Relaxed surfaces of FeHfSc3Pd3Sb4 (R3m)

Miller indices refer to the conventional cell with roughly a = 8.9 Å, c = 10.8 Å. A slab's termination, or an adsorbate's site, needn't be the most stable one. Unless it was free, the lattice is the bulk crystal's, which may come from another functional.

A (10-11) slab (2 Fe, 2 Hf, 6 Pd, 8 Sb and 6 Sc atoms, net moment 1.8 μB), relaxed in r2SCAN+rVV10 with the first 12 atoms held:
24
Lattice="6.2712 0 0 0.0122 6.2712 0 0 0 25.9476" pbc="T T F"
Pd 3.126 3.151 10.605
Fe 0.045 6.238 10.587
Sb 4.767 1.507 12.13
Sb 1.521 4.759 12.136
Sc 1.564 1.553 12.176
Sc 4.727 4.71 12.176
Pd 0.028 3.145 13.771
Pd 3.139 6.25 13.771
Sc 4.727 1.547 15.333
Hf 1.574 4.707 15.336
Sb 1.521 1.507 15.382
Sb 4.774 4.753 15.382
Pd 0.053 3.197 7.64
Pd 3.086 6.224 7.64
Sb 1.5 1.516 9.053
Sc 4.728 1.546 9.115
Hf 1.532 4.748 9.138
Sb 4.764 4.774 9.053
Pd 3.136 3.141 16.857
Fe 0.057 6.226 16.868
Sc 1.555 1.537 18.394
Sb 4.78 1.494 18.45
Sc 4.744 4.719 18.394
Sb 1.531 4.749 18.477

A (10-11) slab (4 Fe, 4 Hf, 12 Pd, 16 Sb and 12 Sc atoms, net moment 3.5 μB), relaxed in r2SCAN+rVV10 with the first 20 atoms held:
48
Lattice="8.8602 0 0 0 8.8775 0 0 0 27.5424" pbc="T T F"
Sb 2.129 0 12.13
Sb 6.724 0 12.136
Sb 2.294 4.439 12.136
Sb 6.559 4.439 12.13
Sc 4.424 2.234 12.176
Sc 8.854 2.204 12.176
Sc 4.424 6.643 12.176
Sc 8.854 6.673 12.176
Pd 2.206 2.241 13.771
Pd 6.636 2.198 13.771
Pd 2.206 6.636 13.771
Pd 6.636 6.68 13.771
Sc 2.186 0 15.333
Hf 6.65 0 15.336
Hf 2.22 4.439 15.336
Sc 6.616 4.439 15.333
Sb 8.852 2.141 15.382
Sb 4.422 2.298 15.382
Sb 4.422 6.58 15.382
Sb 8.852 6.736 15.382
Pd 6.664 2.156 7.745
Pd 6.664 6.721 7.745
Sb 0.142 2.152 9.027
Sb 4.326 2.307 9.014
Sb 4.326 6.571 9.014
Sb 0.142 6.726 9.027
Sc 2.198 0 9.095
Hf 6.723 0 9.176
Hf 2.294 4.439 9.156
Sc 6.595 4.439 9.175
Pd 4.446 0 10.612
Fe 8.858 0 10.589
Pd 0.021 4.439 10.634
Fe 4.357 4.439 10.6
Pd 4.415 0 16.857
Fe 8.785 0 16.861
Pd 0.027 4.439 16.86
Fe 4.365 4.439 16.856
Sb 2.081 0 18.39
Sc 8.695 2.195 18.398
Sc 4.544 2.257 18.394
Sb 2.3 4.439 18.436
Sb 6.561 4.439 18.443
Sc 4.544 6.621 18.394
Sc 8.695 6.683 18.398
Sb 6.679 0 18.475
Pd 2.188 2.204 19.754
Pd 2.188 6.674 19.754

A (01-12) slab (3 Fe, 3 Hf, 9 Pd, 12 Sb and 9 Sc atoms, net moment 3 μB), relaxed in r2SCAN+rVV10 with the first 12 atoms held:
36
Lattice="6.2712 0 0 0 8.8775 0 0 0 26.1788" pbc="T T F"
Sb 4.755 4.439 11.93
Hf 1.549 0 12.03
Pd 3.114 2.198 12.012
Sc 1.552 4.439 11.996
Pd 3.114 6.68 12.012
Sb 4.749 0 12.095
Fe 0.033 0 14.18
Sb 1.509 2.141 14.232
Sc 4.715 2.204 14.225
Pd 0.016 4.439 14.249
Sb 1.509 6.736 14.232
Sc 4.715 6.673 14.225
Sb 4.753 0 7.444
Sb 4.819 4.439 7.529
Sc 1.564 0 7.678
Pd 3.088 2.239 7.703
Pd 3.088 6.638 7.703
Hf 1.468 4.439 7.757
Pd 0.01 0 9.84
Sb 1.471 2.287 9.824
Sc 4.702 2.271 9.756
Fe 0.078 4.439 9.771
Sb 1.471 6.591 9.824
Sc 4.702 6.607 9.756
Sb 4.749 0 16.354
Pd 3.153 2.248 16.422
Pd 3.153 6.63 16.422
Sc 1.565 0 16.454
Hf 1.571 4.439 16.463
Sb 4.785 4.439 16.531
Pd 0.028 0 18.534
Sc 4.765 2.271 18.585
Fe 0.206 4.439 18.63
Sc 4.765 6.607 18.585
Sb 1.628 2.251 18.798
Sb 1.628 6.626 18.798

A (11-20) slab (3 Fe, 3 Hf, 9 Pd, 12 Sb and 9 Sc atoms, net moment 3.1 μB), relaxed in r2SCAN+rVV10 with the first 12 atoms held:
36
Lattice="6.2712 0 0 -0.0244 8.8602 0 0 0 26.175" pbc="T T F"
Pd 6.256 0.022 11.939
Hf 4.71 2.233 11.939
Sb 1.51 2.298 11.939
Fe 6.226 4.383 11.939
Sb 1.492 6.563 11.939
Sc 4.695 6.629 11.939
Pd 3.145 2.215 14.136
Sc 1.544 4.429 14.143
Sb 4.75 4.435 14.08
Sb 4.762 0.005 14.236
Pd 3.133 6.645 14.18
Sc 1.532 8.859 14.173
Sb 1.638 6.669 7.331
Sb 1.561 2.192 7.398
Sc 4.705 2.182 7.544
Fe 0.118 8.808 7.486
Pd 6.229 4.485 7.579
Hf 4.736 6.709 7.597
Sb 4.78 0.011 9.633
Sc 1.542 4.43 9.706
Pd 3.155 6.644 9.725
Sc 1.542 8.852 9.701
Pd 3.163 2.214 9.756
Sb 4.746 4.43 9.803
Sb 1.477 2.131 16.366
Sc 4.701 2.207 16.402
Pd -0.005 4.453 16.362
Sb 1.485 6.728 16.374
Hf 4.702 6.669 16.406
Fe 6.24 8.817 16.381
Pd 3.154 2.237 18.459
Sc 1.596 4.417 18.498
Pd 3.149 6.614 18.478
Sc 1.565 8.854 18.495
Sb 4.81 8.859 18.6
Sb 4.808 4.43 18.785

A (11-23) slab (4 Fe, 4 Hf, 12 Pd, 16 Sb and 12 Sc atoms, net moment 4 μB), relaxed in r2SCAN+rVV10 with the first 21 atoms held:
48
Lattice="6.2712 0 0 0.0122 14.0338 0 0 0 26.8971" pbc="T T F"
Hf 1.561 4.917 11.013
Sb 4.761 4.937 11.075
Pd 3.126 2.826 11.69
Pd 0.028 9.829 11.717
Sb 4.767 0.673 12.32
Sc 1.564 0.694 12.382
Sb 1.521 7.643 12.427
Sc 4.727 7.702 12.401
Fe 0.045 5.596 13.054
Pd 3.139 12.606 13.105
Sc 4.727 3.518 13.792
Sb 1.521 3.58 13.778
Hf 1.574 10.527 13.815
Sb 4.774 10.547 13.877
Pd 0.028 1.405 14.52
Pd 3.139 8.436 14.492
Sb 4.779 6.284 15.122
Sc 1.577 6.304 15.184
Sb 1.534 13.254 15.229
Sc 4.739 13.312 15.203
Fe 0.057 11.206 15.856
Pd 3.261 1.195 7.664
Sb 4.989 13.242 8.103
Hf 1.588 13.395 8.404
Pd 0.028 4.204 9.046
Pd 3.16 11.269 9.005
Sb 1.568 2.099 9.53
Sb 4.787 9.054 9.455
Sc 4.786 2.004 9.661
Sc 1.589 9.125 9.654
Fe 0.127 0.008 10.283
Pd 3.106 7.032 10.383
Sc 4.747 11.961 10.94
Sb 1.517 11.978 11.003
Pd 3.175 4.166 15.895
Hf 1.6 2.096 16.61
Sc 4.697 9.199 16.61
Sb 4.816 2.122 16.694
Sb 1.554 9.213 16.679
Pd 3.176 0.008 17.225
Pd 0.048 6.967 17.194
Sc 4.802 4.82 17.945
Sc 1.564 11.956 17.948
Sb 4.8 11.839 17.959
Sb 1.645 4.902 18.148
Fe 0.257 2.731 18.693
Sc 4.958 0.482 19.18
Sb 1.657 0.632 19.462
